Relaxed crystal structures

Ba3Ca2O5 (P-3m1), relaxed in r2SCAN:
{"group": "P-3m1", "cell": {"a": 3.628, "c": 15.547}, "sites": [["Ba", "1a", 0, 0, 0], ["Ba", "2c", 0, 0, 0.2202], ["Ca", "2d", "1/3", "2/3", 0.4145], ["O", "1b", 0, 0, 0.5], ["O", "2d", "1/3", "2/3", 0.6708], ["O", "2d", "1/3", "2/3", 0.8898]]}

Ba3Ca2O5 (R-3m), relaxed in r2SCAN:
{"group": "R-3m", "cell": {"a": 3.69, "c": 46.019}, "sites": [["Ba", "3a", 0, 0, 0], ["Ba", "6c", 0, 0, 0.2031], ["Ca", "6c", 0, 0, 0.3984], ["O", "6c", 0, 0, 0.2969], ["O", "6c", 0, 0, 0.0938], ["O", "3b", 0, 0, 0.5]]}

Ba3Ca2O5 (P3), relaxed in r2SCAN:
{"group": "P3", "cell": {"a": 6.811, "c": 37.093}, "sites": [["O", "1a", 0, 0, 0], ["O", "3d", 0.5132, -0.0031, 0.0057], ["Ca", "1b", "1/3", "2/3", 0.0373], ["Ca", "3d", 0.8346, 0.6672, 0.0381], ["O", "1c", "2/3", "1/3", 0.0785], ["O", "3d", 0.1657, 0.3307, 0.0787], ["Ca", "1a", 0, 0, 0.1129], ["Ca", "3d", 0.5001, 0.0007, 0.1124], ["O", "1b", "1/3", "2/3", 0.1532], ["O", "3d", 0.8335, 0.6669, 0.1533], ["Ca", "1c", "2/3", "1/3", 0.1882], ["Ca", "3d", 0.1673, 0.3348, 0.1868], ["O", "1a", 0, 0, 0.2263], ["O", "3d", 0.503, 0.0066, 0.2283], ["Ca", "1b", "1/3", "2/3", 0.2627], ["Ca", "3d", 0.8444, 0.6869, 0.2614], ["O", "3d", 0.161, 0.328, 0.2992], ["Ba", "1a", 0, 0, 0.3469], ["Ba", "1b", "1/3", "2/3", 0.3484], ["Ba", "1c", "2/3", "1/3", 0.3536], ["O", "3d", 0.6616, 0.0237, 0.3898], ["Ba", "3d", 0.3326, -0.0002, 0.4369], ["O", "1a", 0, 0, 0.4759], ["O", "1b", "1/3", "2/3", 0.4757], ["O", "1c", "2/3", "1/3", 0.4757], ["Ba", "3d", 0.6666, -0.0001, 0.5232], ["O", "3d", 0.3332, 0, 0.562], ["Ba", "1a", 0, 0, 0.6094], ["Ba", "1b", "1/3", "2/3", 0.6094], ["Ba", "1c", "2/3", "1/3", 0.6094], ["O", "3d", 0.6667, 0, 0.6482], ["Ba", "3d", 0.3331, -0.0001, 0.6956], ["O", "1a", 0, 0, 0.7345], ["O", "1b", "1/3", "2/3", 0.7344], ["O", "1c", "2/3", "1/3", 0.7344], ["Ba", "3d", 0.6659, 0.0005, 0.7819], ["O", "3d", 0.3283, -0.0005, 0.8207], ["Ba", "1a", 0, 0, 0.8672], ["Ba", "1b", "1/3", "2/3", 0.8681], ["Ba", "1c", "2/3", "1/3", 0.8691], ["O", "3d", 0.6589, -0.0007, 0.907], ["Ba", "3d", 0.0086, 0.3162, 0.954]]}

Ba3Ca2O5 (P4), relaxed in r2SCAN:
{"group": "P4", "cell": {"a": 7.64, "c": 22.917}, "sites": [["O", "1a", 0, 0, 0], ["O", "4d", 0.4008, 0.1971, 0.0074], ["Ca", "1b", 0.5, 0.5, 0.0078], ["Ca", "4d", 0.902, 0.7108, 0.0079], ["Ba", "1a", 0, 0, 0.1454], ["Ca", "4d", 0.4054, 0.2008, 0.1086], ["O", "1b", 0.5, 0.5, 0.1084], ["O", "4d", 0.8914, 0.6901, 0.1109], ["Ca", "1a", 0, 0, 0.8925], ["Ca", "4d", 0.4063, 0.1974, 0.9077], ["O", "1b", 0.5, 0.5, 0.908], ["O", "4d", 0.891, 0.6998, 0.9022], ["O", "1a", 0, 0, 0.265], ["O", "1b", 0.5, 0.5, 0.2837], ["O", "2c", 0, 0.5, 0.2824], ["Ba", "4d", 0.2476, 0.259, 0.2745], ["Ba", "1a", 0, 0, 0.3961], ["Ba", "1b", 0.5, 0.5, 0.3977], ["Ba", "2c", 0, 0.5, 0.3969], ["O", "4d", 0.2472, 0.2485, 0.3904], ["O", "1a", 0, 0, 0.5193], ["O", "1b", 0.5, 0.5, 0.5195], ["O", "2c", 0, 0.5, 0.5195], ["Ba", "4d", 0.2496, 0.2497, 0.5219], ["Ba", "1a", 0, 0, 0.6472], ["Ba", "1b", 0.5, 0.5, 0.6449], ["Ba", "2c", 0, 0.5, 0.6437], ["O", "4d", 0.2452, 0.2482, 0.6448], ["O", "1a", 0, 0, 0.7774], ["O", "1b", 0.5, 0.5, 0.7563], ["O", "2c", 0, 0.5, 0.7572], ["Ba", "4d", 0.2348, 0.2667, 0.7692]]}

Ba3Ca2O5 (P1), relaxed in r2SCAN:
{"group": "P1", "cell": {"a": 6.812, "b": 6.812, "c": 37.128, "alpha": 89.13, "beta": 91.76, "gamma": 120}, "sites": [["O", "1a", 0.001, 0, 0.003], ["O", "1a", 0.5006, -0.0013, 0.0111], ["O", "1a", -0.0013, 0.497, 0.003], ["O", "1a", 0.498, 0.4993, 0.003], ["Ca", "1a", 0.3373, 0.6644, 0.038], ["Ca", "1a", 0.8389, 0.6657, 0.0406], ["Ca", "1a", 0.3384, 0.1666, 0.0379], ["Ca", "1a", 0.8394, 0.1655, 0.0379], ["O", "1a", 0.681, 0.3367, 0.0794], ["O", "1a", 0.1788, 0.3323, 0.0793], ["O", "1a", 0.6807, 0.8297, 0.0795], ["O", "1a", 0.1742, 0.8297, 0.0795], ["Ca", "1a", 0.0182, -0.0002, 0.1134], ["Ca", "1a", 0.518, -0.0003, 0.1125], ["Ca", "1a", 0.0172, 0.4978, 0.1134], ["Ca", "1a", 0.5172, 0.4978, 0.1134], ["O", "1a", 0.3579, 0.6656, 0.1539], ["O", "1a", 0.8582, 0.6661, 0.1541], ["O", "1a", 0.3574, 0.1651, 0.1538], ["O", "1a", 0.8579, 0.1651, 0.1538], ["Ca", "1a", 0.6969, 0.3319, 0.1888], ["Ca", "1a", 0.1974, 0.3336, 0.1875], ["Ca", "1a", 0.6953, 0.8316, 0.1874], ["Ca", "1a", 0.1979, 0.8318, 0.1874], ["O", "1a", 0.0368, -0.0009, 0.2269], ["O", "1a", 0.5401, 0.0056, 0.229], ["O", "1a", 0.0303, 0.4948, 0.229], ["O", "1a", 0.5405, 0.4955, 0.229], ["Ca", "1a", 0.3761, 0.6654, 0.2633], ["Ca", "1a", 0.8869, 0.6857, 0.262], ["Ca", "1a", 0.3556, 0.1562, 0.2621], ["Ca", "1a", 0.8851, 0.1544, 0.2621], ["O", "1a", 0.2098, 0.3267, 0.2999], ["O", "1a", 0.7208, 0.8316, 0.2998], ["O", "1a", 0.2157, 0.8375, 0.2999], ["Ba", "1a", 0.0567, -0.0015, 0.3474], ["Ba", "1a", 0.3903, 0.6652, 0.349], ["Ba", "1a", 0.7246, 0.3318, 0.3542], ["O", "1a", 0.7255, 0.0223, 0.3903], ["O", "1a", 0.0404, 0.6364, 0.3903], ["O", "1a", 0.4261, 0.3368, 0.3903], ["Ba", "1a", 0.4042, -0.0018, 0.4374], ["Ba", "1a", 0.0717, 0.3312, 0.4374], ["Ba", "1a", 0.7388, 0.6658, 0.4374], ["O", "1a", 0.0783, -0.0016, 0.4764], ["O", "1a", 0.4116, 0.6651, 0.4762], ["O", "1a", 0.7449, 0.3318, 0.4762], ["Ba", "1a", 0.7525, -0.0016, 0.5236], ["Ba", "1a", 0.0859, 0.6652, 0.5236], ["Ba", "1a", 0.4191, 0.3318, 0.5236], ["O", "1a", 0.4257, -0.0016, 0.5625], ["O", "1a", 0.0925, 0.3317, 0.5625], ["O", "1a", 0.7592, 0.6652, 0.5625], ["Ba", "1a", 0.1002, -0.0014, 0.6098], ["Ba", "1a", 0.4335, 0.6652, 0.6098], ["Ba", "1a", 0.7669, 0.332, 0.6098], ["O", "1a", 0.7735, -0.0014, 0.6486], ["O", "1a", 0.1067, 0.6652, 0.6486], ["O", "1a", 0.4402, 0.332, 0.6486], ["Ba", "1a", 0.448, -0.0013, 0.6959], ["Ba", "1a", 0.1147, 0.3321, 0.696], ["Ba", "1a", 0.7813, 0.6654, 0.696], ["O", "1a", 0.1214, -0.0014, 0.7348], ["O", "1a", 0.4545, 0.6656, 0.7348], ["O", "1a", 0.7876, 0.3318, 0.7348], ["Ba", "1a", 0.7948, -0.0013, 0.7822], ["Ba", "1a", 0.13, 0.6665, 0.7822], ["Ba", "1a", 0.4626, 0.3313, 0.7822], ["O", "1a", 0.4689, -0.0012, 0.8209], ["O", "1a", 0.1356, 0.3321, 0.821], ["O", "1a", 0.8023, 0.6655, 0.8211], ["Ba", "1a", 0.1391, -0.0006, 0.8684], ["Ba", "1a", 0.4762, 0.6605, 0.8684], ["Ba", "1a", 0.8151, 0.3365, 0.8684], ["O", "1a", 0.8122, -0.0037, 0.9072], ["O", "1a", 0.1519, 0.6699, 0.9072], ["O", "1a", 0.486, 0.3304, 0.9072], ["Ba", "1a", 0.4902, -0.0012, 0.9489], ["Ba", "1a", 0.1583, 0.3322, 0.9578], ["Ba", "1a", 0.8248, 0.6653, 0.9567]]}

Ba3Ca2O5 (P3), relaxed in r2SCAN:
{"group": "P3", "cell": {"a": 6.806, "c": 37.169}, "sites": [["O", "1a", 0, 0, 0.011], ["O", "3d", 0.4993, 0.001, 0.0031], ["Ca", "1b", "1/3", "2/3", 0.0397], ["Ca", "3d", 0.8331, 0.665, 0.0372], ["O", "1c", "2/3", "1/3", 0.0793], ["O", "3d", 0.1689, 0.3379, 0.0795], ["Ca", "1a", 0, 0, 0.1112], ["Ca", "3d", 0.5007, 0.0013, 0.1128], ["O", "1b", "1/3", "2/3", 0.1547], ["O", "3d", 0.8325, 0.6645, 0.1538], ["Ca", "1c", "2/3", "1/3", 0.1878], ["Ca", "3d", 0.1631, 0.3278, 0.1867], ["O", "1a", 0, 0, 0.2252], ["O", "3d", 0.4977, 0.0024, 0.2297], ["Ca", "1b", "1/3", "2/3", 0.2571], ["Ca", "3d", 0.839, 0.6651, 0.2637], ["O", "1a", 0, 0, 0.3027], ["O", "1b", "1/3", "2/3", 0.3147], ["O", "1c", "2/3", "1/3", 0.2997], ["Ba", "3d", 0.3323, -0.0049, 0.3516], ["O", "3d", 0.6644, -0.0026, 0.3919], ["Ba", "1a", 0, 0, 0.4377], ["Ba", "1b", "1/3", "2/3", 0.4378], ["Ba", "1c", "2/3", "1/3", 0.4376], ["O", "3d", 0.3335, 0.0011, 0.4778], ["Ba", "3d", 0.6668, 0.0002, 0.5237], ["O", "1a", 0, 0, 0.5639], ["O", "1b", "1/3", "2/3", 0.5639], ["O", "1c", "2/3", "1/3", 0.5639], ["Ba", "3d", 0.3334, 0, 0.6098], ["O", "3d", 0.6666, 0, 0.6499], ["Ba", "1a", 0, 0, 0.6957], ["Ba", "1b", "1/3", "2/3", 0.6958], ["Ba", "1c", "2/3", "1/3", 0.6958], ["O", "3d", 0.3331, 0, 0.7359], ["Ba", "3d", 0.6675, -0.0001, 0.7818], ["O", "1a", 0, 0, 0.8219], ["O", "1b", "1/3", "2/3", 0.822], ["O", "1c", "2/3", "1/3", 0.8219], ["Ba", "3d", 0.3381, 0.0006, 0.8678], ["O", "3d", 0.6678, -0.0024, 0.9079], ["Ba", "1a", 0, 0, 0.9483], ["Ba", "1b", "1/3", "2/3", 0.9559], ["Ba", "1c", "2/3", "1/3", 0.957]]}

Ba3Ca2O5 (Cm), relaxed in r2SCAN:
{"group": "Cm", "cell": {"a": 12.484, "b": 3.654, "c": 9.146, "beta": 118.82}, "sites": [["Ba", "2a", 0.01, 0, 0], ["Ca", "2a", 0.2208, 0, 0.8275], ["Ca", "2a", 0.8051, 0, 0.19], ["Ba", "2a", 0.4073, 0, 0.5942], ["Ba", "2a", 0.6067, 0, 0.4036], ["O", "2a", 0.7915, 0, 0.7122], ["O", "2a", 0.2154, 0, 0.2826], ["O", "2a", -0.0161, 0, 0.465], ["O", "2a", 0.6241, 0, 0.8996], ["O", "2a", 0.3886, 0, 0.0906]]}

Ba3Ca2O5 (Cm), relaxed in r2SCAN:
{"group": "Cm", "cell": {"a": 27.12, "b": 3.666, "c": 7.461, "beta": 98.78}, "sites": [["Ca", "2a", 0.012, 0, 0.006], ["Ba", "2a", 0.0001, 0, 0.4779], ["O", "2a", 0.0057, 0.5, 0.2228], ["O", "2a", 0.0016, 0.5, 0.7766], ["Ca", "2a", 0.1023, 0.5, 0.2952], ["Ba", "2a", 0.101, 0.5, 0.7839], ["O", "2a", 0.0961, 0, 0.0636], ["O", "2a", 0.1008, 0, 0.5197], ["Ca", "2a", 0.1971, 0, 0.5865], ["Ba", "2a", 0.198, 0, 0.0898], ["O", "2a", 0.1916, 0.5, 0.3574], ["O", "2a", 0.1986, 0.5, 0.8161], ["Ca", "2a", 0.2909, 0.5, 0.8742], ["Ba", "2a", 0.2959, 0.5, 0.3999], ["O", "2a", 0.2935, 0, 0.1144], ["O", "2a", 0.2856, 0, 0.6466], ["Ba", "2a", 0.3934, 0, 0.1685], ["Ba", "2a", 0.4012, 0, 0.7011], ["O", "2a", 0.3969, 0.5, 0.435], ["O", "2a", 0.3791, 0.5, 0.9188]]}

Ba23Ca17O40 (P3), no spin, relaxed in r2SCAN:
{"group": "P3", "cell": {"a": 6.798, "c": 37.011}, "sites": [["O", "1a", 0, 0, 0.011], ["O", "3d", 0.4981, -0.0003, 0.0109], ["Ca", "1b", "1/3", "2/3", 0.0474], ["Ca", "3d", 0.8369, 0.6719, 0.0423], ["O", "1c", "2/3", "1/3", 0.0856], ["O", "3d", 0.1672, 0.3344, 0.0858], ["Ca", "1a", 0, 0, 0.1181], ["Ca", "3d", 0.5017, 0.0034, 0.1189], ["O", "1b", "1/3", "2/3", 0.1613], ["O", "3d", 0.8324, 0.6643, 0.1606], ["Ca", "1c", "2/3", "1/3", 0.1945], ["Ca", "3d", 0.1634, 0.3284, 0.1934], ["O", "1a", 0, 0, 0.2324], ["O", "3d", 0.4976, 0.0024, 0.2369], ["Ca", "1b", "1/3", "2/3", 0.2643], ["Ca", "3d", 0.8391, 0.6653, 0.2708], ["O", "1a", 0, 0, 0.3103], ["O", "1b", "1/3", "2/3", 0.3223], ["O", "1c", "2/3", "1/3", 0.3073], ["Ba", "3d", 0.3324, -0.0044, 0.3589], ["O", "3d", 0.6646, -0.0024, 0.3998], ["Ba", "1a", 0, 0, 0.4455], ["Ba", "1b", "1/3", "2/3", 0.4456], ["Ba", "1c", "2/3", "1/3", 0.4454], ["O", "3d", 0.3335, 0.0011, 0.4862], ["Ba", "3d", 0.6668, 0.0001, 0.532], ["O", "1a", 0, 0, 0.5727], ["O", "1b", "1/3", "2/3", 0.5727], ["O", "1c", "2/3", "1/3", 0.5727], ["Ba", "3d", 0.3334, 0, 0.6184], ["O", "3d", 0.6667, 0, 0.6592], ["Ba", "1a", 0, 0, 0.7048], ["Ba", "1b", "1/3", "2/3", 0.7049], ["Ba", "1c", "2/3", "1/3", 0.7049], ["O", "3d", 0.3333, 0, 0.7456], ["Ba", "3d", 0.667, -0.0001, 0.7913], ["O", "1a", 0, 0, 0.8326], ["O", "1b", "1/3", "2/3", 0.8319], ["O", "1c", "2/3", "1/3", 0.8318], ["Ba", "3d", 0.3359, 0.0003, 0.8778], ["O", "3d", 0.6995, -0.0006, 0.9187], ["Ca", "1a", 0, 0, 0.9526], ["Ba", "1b", "1/3", "2/3", 0.9648], ["Ba", "1c", "2/3", "1/3", 0.9652]]}

Ba3Ca2O5 (R-3m), relaxed in r2SCAN:
{"group": "R-3m", "cell": {"a": 3.692, "c": 91.84}, "sites": [["O", "3a", 0, 0, 0], ["Ba", "6c", 0, 0, 0.3516], ["O", "6c", 0, 0, 0.7032], ["Ba", "6c", 0, 0, 0.0548], ["O", "6c", 0, 0, 0.4064], ["Ba", "6c", 0, 0, 0.758], ["O", "6c", 0, 0, 0.1096], ["Ca", "6c", 0, 0, 0.4572], ["O", "6c", 0, 0, 0.8048], ["Ca", "6c", 0, 0, 0.1524], ["O", "3b", 0, 0, 0.5]]}

Ba3Ca2O5 (C2/m), relaxed in r2SCAN:
{"group": "C2/m", "cell": {"a": 14.776, "b": 3.623, "c": 26.749, "beta": 94.3}, "sites": [["Ba", "4i", 0.0119, 0, 0.3209], ["Ba", "4i", 0.1604, 0, 0.4532], ["Ba", "4i", 0.2553, 0, 0.6594], ["Ba", "4i", 0.3294, 0, 0.2319], ["Ba", "4i", 0.4032, 0, 0.7972], ["Ba", "4i", 0.4248, 0, 0.4341], ["Ca", "4i", 0.0862, 0, 0.8648], ["Ca", "4i", 0.1561, 0, 0.9812], ["Ca", "4i", 0.2215, 0, 0.1045], ["Ca", "4i", 0.4622, 0, 0.9388], ["O", "2a", 0, 0, 0], ["O", "2c", 0, 0, 0.5], ["O", "4i", 0.0415, 0, 0.7804], ["O", "4i", 0.0672, 0, 0.1193], ["O", "4i", 0.1712, 0, 0.2741], ["O", "4i", 0.2076, 0, 0.5562], ["O", "4i", 0.2365, 0, 0.8391], ["O", "4i", 0.3095, 0, 0.9604], ["O", "4i", 0.3778, 0, 0.3317], ["O", "4i", 0.3812, 0, 0.0833], ["O", "4i", 0.4141, 0, 0.613]]}
